Relaxed structures: Fm-3m TiN(100) on F-43m ZrCoBi(110)

6 cells of TiN(100) on 2 of ZrCoBi(110), with [011] along [001]; the film is strained by +3.0% and −2.9% in the plane and +0.1% along its normal. The learned potential PET-MAD placed the film on the substrate, for up to three pairs of terminations. DFT then relaxed up to 6 Å on each side of the interface, with the rest of the substrate held and the rest of the film rigid, and the same atoms of each slab alone.

The interface (22 Bi, 22 Co, 36 N, 36 Ti and 22 Zr atoms), relaxed in r2SCAN+rVV10:
138
Lattice="0 6.1675 0 -8.7221 0 0 0 0 50.4" pbc="T T F"
Bi -4.364 3.041 7.631
Bi -0.003 3.041 7.631
Zr -4.364 6.137 8.005
Zr -0.003 6.137 8.005
Co -6.545 4.608 8.069
Co -2.184 4.608 8.069
Co -4.364 1.503 10.006
Co -0.003 1.503 10.006
Zr -6.542 3.105 9.96
Zr -2.181 3.105 9.96
Bi -6.544 0.031 10.105
Bi -2.183 0.031 10.105
Bi -4.362 3.071 12.188
Bi -0.001 3.071 12.188
Co -6.543 4.622 12.234
Co -2.181 4.622 12.234
Zr -4.361 6.151 12.238
Zr 0 6.151 12.238
Bi -6.542 0 14.382
Bi -2.18 0 14.382
Co -4.361 1.542 14.382
Co 0 1.542 14.382
Zr -6.542 3.084 14.382
Zr -2.18 3.084 14.382
Zr -4.361 0 16.563
Zr 0 0 16.563
Bi -4.361 3.084 16.563
Bi 0 3.084 16.563
Co -6.542 4.626 16.563
Co -2.18 4.626 16.563
Bi -6.542 0 18.743
Bi -2.18 0 18.743
Co -4.361 1.542 18.743
Co 0 1.542 18.743
Zr -6.542 3.084 18.743
Zr -2.18 3.084 18.743
Zr -4.361 0 20.924
Zr 0 0 20.924
Bi -4.361 3.084 20.924
Bi 0 3.084 20.924
Co -6.542 4.626 20.924
Co -2.18 4.626 20.924
Bi -6.542 0 23.104
Bi -2.18 0 23.104
Co -4.361 1.542 23.104
Co 0 1.542 23.104
Zr -6.542 3.084 23.104
Zr -2.18 3.084 23.104
Zr -4.314 -0.001 25.302
Zr -0.046 -0.001 25.302
Bi -4.355 3.086 25.259
Bi -0.006 3.086 25.26
Co -6.541 4.61 25.261
Co -2.18 4.633 25.338
Bi -6.541 0.034 27.374
Co -4.33 1.536 27.424
Co -0.03 1.536 27.424
Zr -2.18 3.011 27.423
Zr -6.541 3.096 27.389
Bi -2.18 6.105 27.692
Bi -8.677 3.192 29.513
Bi -4.405 3.191 29.514
Co -6.54 4.816 29.562
Zr -8.482 0.18 29.801
Zr -4.598 0.18 29.801
Co -2.18 4.563 30.097
Ti -6.539 5.175 32.039
N -8.024 0.582 32.076
N -5.052 0.582 32.076
N -2.177 3.742 32.102
N -2.177 0.694 32.254
Ti -6.538 2.195 32.254
Ti -3.605 2.188 32.263
Ti -0.749 2.188 32.264
N -7.987 3.695 32.328
N -5.089 3.695 32.328
Ti -3.602 5.213 32.307
Ti -0.753 5.213 32.307
Ti -7.992 0.597 34.286
Ti -5.084 0.598 34.286
Ti -2.177 0.637 34.339
N -6.538 2.14 34.27
N -3.636 2.157 34.306
N -0.717 2.157 34.307
N -3.624 5.247 34.324
N -0.729 5.247 34.324
N -6.538 5.255 34.288
Ti -7.971 3.723 34.357
Ti -5.104 3.723 34.357
Ti -2.177 3.687 34.351
N -7.986 0.616 36.436
N -5.089 0.616 36.436
Ti -6.538 2.157 36.391
Ti -3.638 2.157 36.415
Ti -0.716 2.157 36.414
N -2.177 3.702 36.45
Ti -3.633 5.249 36.414
Ti -0.721 5.249 36.414
Ti -6.538 5.25 36.438
N -2.177 0.621 36.451
N -7.99 3.703 36.462
N -5.085 3.703 36.462
N -6.537 2.159 38.531
N -3.629 2.159 38.531
N -0.722 2.159 38.531
N -6.537 5.243 38.531
N -3.629 5.243 38.531
N -0.722 5.243 38.531
Ti -7.992 0.618 38.559
Ti -5.085 0.618 38.559
Ti -2.177 0.618 38.559
Ti -7.992 3.702 38.559
Ti -5.085 3.702 38.559
Ti -2.177 3.702 38.559
Ti -6.538 2.158 40.639
Ti -3.631 2.158 40.639
Ti -0.724 2.158 40.639
Ti -6.538 5.242 40.639
Ti -3.631 5.242 40.639
Ti -0.724 5.242 40.639
N -7.99 0.617 40.658
N -5.083 0.617 40.658
N -2.175 0.617 40.658
N -7.99 3.7 40.658
N -5.083 3.7 40.658
N -2.175 3.7 40.658
Ti -7.99 0.616 42.638
Ti -5.083 0.616 42.638
Ti -2.176 0.616 42.638
Ti -7.99 3.7 42.638
Ti -5.083 3.7 42.638
Ti -2.176 3.7 42.638
N -6.536 2.16 42.816
N -3.628 2.16 42.816
N -0.721 2.16 42.816
N -6.536 5.244 42.816
N -3.628 5.244 42.816
N -0.721 5.244 42.816

The strained slab of Fm-3m TiN(100) alone (36 N and 36 Ti atoms), relaxed in r2SCAN+rVV10:
72
Lattice="0 6.1675 0 -8.7221 0 0 0 0 24" pbc="T T F"
N -7.988 0.579 6.681
N -5.08 0.579 6.681
N -2.173 0.579 6.681
N -7.988 3.663 6.681
N -5.08 3.662 6.681
N -2.173 3.663 6.681
Ti -6.534 2.12 6.85
Ti -3.626 2.12 6.85
Ti -0.719 2.12 6.85
Ti -6.534 5.204 6.85
Ti -3.627 5.204 6.85
Ti -0.719 5.204 6.85
N -6.534 2.121 8.823
N -3.627 2.121 8.823
N -0.719 2.121 8.823
N -6.534 5.205 8.823
N -3.627 5.205 8.823
N -0.719 5.205 8.823
Ti -7.987 0.579 8.863
Ti -5.08 0.579 8.863
Ti -2.173 0.579 8.863
Ti -7.987 3.663 8.863
Ti -5.08 3.663 8.863
Ti -2.173 3.663 8.863
Ti -6.533 2.121 10.915
Ti -3.626 2.121 10.915
Ti -0.719 2.121 10.915
Ti -6.534 5.205 10.915
Ti -3.626 5.205 10.915
Ti -0.719 5.205 10.915
N -7.987 0.579 10.972
N -5.08 0.579 10.972
N -2.173 0.579 10.972
N -7.988 3.663 10.972
N -5.08 3.663 10.972
N -2.173 3.663 10.972
N -6.533 2.121 13.043
N -3.625 2.121 13.043
N -0.718 2.121 13.043
N -6.533 5.204 13.043
N -3.625 5.204 13.043
N -0.718 5.204 13.043
Ti -7.988 0.58 13.071
Ti -5.081 0.58 13.071
Ti -2.174 0.58 13.071
Ti -7.988 3.663 13.071
Ti -5.081 3.663 13.071
Ti -2.174 3.663 13.071
N -7.986 0.578 15.171
N -5.079 0.578 15.171
N -2.172 0.578 15.171
Ti -6.534 2.12 15.152
Ti -3.627 2.12 15.152
Ti -0.72 2.12 15.152
N -7.986 3.662 15.171
N -5.079 3.662 15.171
N -2.172 3.662 15.171
Ti -6.534 5.203 15.152
Ti -3.627 5.203 15.152
Ti -0.72 5.203 15.152
Ti -7.987 0.577 17.15
Ti -5.079 0.577 17.15
Ti -2.172 0.577 17.15
Ti -7.987 3.661 17.15
Ti -5.079 3.661 17.15
Ti -2.172 3.661 17.15
N -6.532 2.121 17.328
N -3.624 2.121 17.328
N -0.717 2.121 17.328
N -6.532 5.205 17.328
N -3.624 5.205 17.328
N -0.717 5.205 17.328
